Relaxed structures: I4/mmm In(110) on I4/mmm La2BiO2(101)

11 cells of In(110) on 4 of La2BiO2(101), with [1-1-3] along [1-1-1]; the film is strained by +2.4% and −4.1% in the plane and +2.1% along its normal. The learned potential PET-MAD placed the film on the substrate, for up to three pairs of terminations. DFT then relaxed up to 6 Å on each side of the interface, with the rest of the substrate held and the rest of the film rigid, and the same atoms of each slab alone.

The interface (Bi12In55La24O24), relaxed in r2SCAN+rVV10:
115
Lattice="2.0289 7.3502 0 -14.2023 7.3502 0 0 0 35.84" pbc="T T F"
O -10.146 6.862 6.772
O -6.088 6.862 6.772
O -2.03 6.862 6.772
O -12.174 14.212 6.772
La -12.175 7.891 7.19
La -8.117 7.891 7.19
La -4.06 7.891 7.19
La -0.002 7.891 7.19
La -6.088 5.131 8.453
La -2.03 5.131 8.453
La -12.175 12.481 8.453
La -8.117 12.481 8.453
O -8.118 6.286 8.73
O -4.06 6.286 8.73
O -0.002 6.286 8.73
O -10.147 13.636 8.73
Bi -4.06 2.416 9.299
Bi -0.002 2.416 9.299
Bi -10.147 9.767 9.299
Bi -6.089 9.767 9.299
O -10.145 5.722 10.672
O -6.087 5.722 10.672
O -2.029 5.722 10.672
O -12.174 13.072 10.672
La -12.175 6.881 11.102
La -8.117 6.881 11.102
La -4.059 6.881 11.102
La -0.001 6.881 11.102
La -2.042 3.855 12.209
La -12.177 11.179 12.197
La -8.102 11.209 12.214
La -6.084 3.888 12.258
O -4.05 5.042 12.61
O -0.018 5.031 12.574
O -8.101 5.062 12.594
O -10.155 12.369 12.554
Bi -0.17 1.06 13.607
Bi -10.02 8.432 13.605
Bi -5.754 8.463 13.65
Bi -2.327 8.44 13.691
O -2.031 4.398 14.544
O -12.208 11.736 14.51
O -8.112 11.767 14.498
O -6.064 4.453 14.607
La 0.004 5.55 14.895
La -8.13 5.595 14.942
La -4.053 5.575 14.944
La -10.15 12.898 14.883
La -2.014 2.62 16.065
La -12.129 10.029 16.112
La -8.131 10.067 16.127
La -4.135 10.154 16.314
O -10.158 11.092 16.378
O -6.128 11.158 16.42
O -0.021 3.754 16.524
O -4.002 3.792 16.568
Bi -14.021 7.265 17.348
Bi -10.335 7.148 17.413
Bi -6.147 7.3 17.404
Bi -1.373 7.161 17.771
In -0.4 4.385 18.71
In -3.653 4.491 18.694
In -8.907 12.291 19.356
In -7.989 6.303 19.469
In -3.972 7.481 19.46
In -6.971 9.895 19.543
In -10.279 9.363 19.623
In -11.892 12.516 19.567
In -2.238 1.807 19.811
In -13.33 8.945 19.824
In -6.005 3.247 19.951
In -1.381 6.425 21.372
In -11.515 7.408 21.916
In -8.462 8.242 21.914
In -4.321 5.62 21.981
In 1.576 7.004 21.981
In -5.369 8.809 22.011
In -4.044 2.262 22.132
In -0.697 3.377 22.053
In -7.364 4.967 22.083
In -11.683 11.024 22.221
In -8.464 11.679 22.223
In -1.862 1.047 24.414
In -5.551 3.72 24.414
In -2.416 4.388 24.414
In 0.72 5.056 24.414
In -9.24 6.392 24.414
In -6.105 7.061 24.414
In -2.969 7.729 24.414
In -12.929 9.065 24.414
In -9.794 9.733 24.414
In -6.658 10.402 24.414
In -10.347 13.074 24.414
In -3.706 2.376 26.764
In -0.57 3.044 26.764
In -7.395 5.049 26.764
In -4.259 5.717 26.764
In -1.124 6.385 26.764
In -11.084 7.721 26.764
In -7.948 8.39 26.764
In -4.813 9.058 26.764
In -11.637 11.062 26.764
In -8.501 11.731 26.764
In -12.19 14.403 26.764
In -1.861 1.045 29.139
In -5.549 3.718 29.139
In -2.414 4.386 29.139
In 0.722 5.054 29.139
In -9.238 6.39 29.139
In -6.103 7.059 29.139
In -2.967 7.727 29.139
In -12.927 9.063 29.139
In -9.792 9.732 29.139
In -6.656 10.4 29.139
In -10.345 13.072 29.139

The strained slab of I4/mmm In(110) alone (In55), relaxed in r2SCAN+rVV10:
55
Lattice="2.0289 7.3502 0 -14.2023 7.3502 0 0 0 23.04" pbc="T T F"
In -5.761 3.591 6.724
In -2.626 4.259 6.724
In 0.51 4.927 6.724
In -9.45 6.264 6.724
In -6.315 6.932 6.724
In -3.179 7.6 6.724
In -0.044 8.268 6.724
In -13.139 8.936 6.724
In -10.004 9.604 6.724
In -6.868 10.273 6.724
In -10.557 12.945 6.724
In -3.917 2.253 9.143
In -0.781 2.922 9.143
In -7.606 4.926 9.143
In -4.47 5.594 9.143
In -1.335 6.263 9.143
In 1.801 6.931 9.143
In -11.295 7.599 9.143
In -8.159 8.267 9.143
In -5.024 8.935 9.143
In -11.848 10.94 9.143
In -8.713 11.608 9.143
In -5.761 3.592 11.521
In -2.626 4.26 11.521
In 0.51 4.928 11.521
In -9.45 6.265 11.521
In -6.315 6.933 11.521
In -3.179 7.601 11.521
In -0.044 8.269 11.521
In -13.139 8.937 11.521
In -10.004 9.605 11.521
In -6.868 10.274 11.521
In -10.557 12.947 11.521
In -3.916 2.248 13.871
In -0.78 2.916 13.871
In -7.605 4.921 13.871
In -4.469 5.589 13.871
In -1.334 6.257 13.871
In 1.802 6.925 13.871
In -11.294 7.594 13.871
In -8.158 8.262 13.871
In -5.023 8.93 13.871
In -11.847 10.935 13.871
In -8.712 11.603 13.871
In -5.76 3.59 16.246
In -2.624 4.258 16.246
In 0.511 4.926 16.246
In -9.448 6.263 16.246
In -6.313 6.931 16.246
In -3.177 7.599 16.246
In -0.042 8.267 16.246
In -13.137 8.935 16.246
In -10.002 9.604 16.246
In -6.866 10.272 16.246
In -10.555 12.945 16.246

The interface (Bi12In55La24O24), relaxed in r2SCAN+rVV10:
115
Lattice="2.0289 7.3502 0 -14.2023 7.3502 0 0 0 35.84" pbc="T T F"
Bi -4.062 3.016 7.092
Bi -0.004 3.016 7.092
Bi -10.148 10.366 7.092
Bi -6.09 10.366 7.092
O -10.143 6.595 7.211
O -6.085 6.595 7.211
O -2.028 6.595 7.211
O -12.172 13.945 7.211
La -12.172 7.62 7.394
La -8.114 7.62 7.394
La -4.057 7.62 7.394
La 0.001 7.62 7.394
La -6.087 5.018 8.89
La -2.029 5.018 8.89
La -12.173 12.368 8.89
La -8.116 12.368 8.89
O -8.115 6.211 9.248
O -4.057 6.211 9.248
O 0.001 6.211 9.248
O -10.144 13.561 9.248
Bi -4.057 2.225 10.002
Bi 0.001 2.225 10.002
Bi -10.143 9.575 10.002
Bi -6.086 9.575 10.002
O -10.143 5.646 11.231
O -6.085 5.646 11.231
O -2.027 5.645 11.231
O -12.172 12.996 11.231
La -12.173 6.804 11.503
La -8.116 6.804 11.503
La -4.058 6.804 11.503
La 0 6.804 11.503
La -2.032 3.862 12.73
La -12.176 11.196 12.694
La -8.103 11.227 12.741
La -6.08 3.905 12.782
O -0.011 5.008 13.127
O -10.142 12.359 13.115
O -8.101 5.035 13.178
O -4.045 5.013 13.178
Bi -0.153 1.044 14.1
Bi -9.977 8.409 14.116
Bi -5.782 8.392 14.204
Bi -2.309 8.405 14.187
O -12.176 11.798 15.026
O -2.009 4.425 15.103
O -8.132 11.838 15.076
O -6.061 4.516 15.177
La -10.164 12.982 15.347
La -4.014 5.575 15.449
La 0.017 5.582 15.382
La -8.135 5.604 15.456
La -12.148 9.954 16.427
La -1.975 2.607 16.553
La -8.109 10.057 16.575
La -4.105 10.094 16.686
O 0.047 3.712 16.934
O -10.174 11.124 16.91
O -6.118 11.091 16.89
O -3.991 3.732 17.042
In -10.521 7.222 18.252
In 1.952 7.235 18.367
In -1.465 7.064 18.594
In -10.2 12.163 18.941
In 0.414 4.517 19.072
In -7.608 7.149 19.104
In -4.514 7.185 19.139
In -3.84 4.076 19.257
In -11.813 9.45 19.841
In -1.645 2.08 20.032
In -7.903 10.19 20.024
In -4.546 10.182 20.123
In -8.519 4.973 21.443
In -2.214 8.688 21.481
In -2.22 5.513 21.551
In 0.709 6.701 21.555
In -12.498 6.965 21.592
In -9.488 7.88 21.627
In -5.421 5.143 21.764
In -6.187 8.262 21.822
In -10.245 11.059 21.924
In 0.426 2.991 21.979
In -0.741 0.809 24.217
In -4.43 3.482 24.217
In -1.294 4.151 24.217
In -8.119 6.155 24.217
In -4.983 6.823 24.217
In -1.848 7.491 24.217
In -11.808 8.828 24.217
In -8.672 9.496 24.217
In -5.537 10.164 24.217
In -12.361 12.169 24.217
In -9.225 12.837 24.217
In -2.584 2.139 26.567
In 0.551 2.807 26.567
In -6.273 4.811 26.567
In -3.138 5.48 26.567
In -0.002 6.148 26.567
In -13.098 6.816 26.567
In -9.962 7.484 26.567
In -6.827 8.152 26.567
In -3.691 8.821 26.567
In -10.516 10.825 26.567
In -7.38 11.493 26.567
In -0.739 0.808 28.942
In -4.428 3.48 28.942
In -1.292 4.149 28.942
In -8.117 6.153 28.942
In -4.981 6.821 28.942
In -1.846 7.49 28.942
In -11.806 8.826 28.942
In -8.67 9.494 28.942
In -5.535 10.162 28.942
In -12.359 12.167 28.942
In -9.224 12.835 28.942
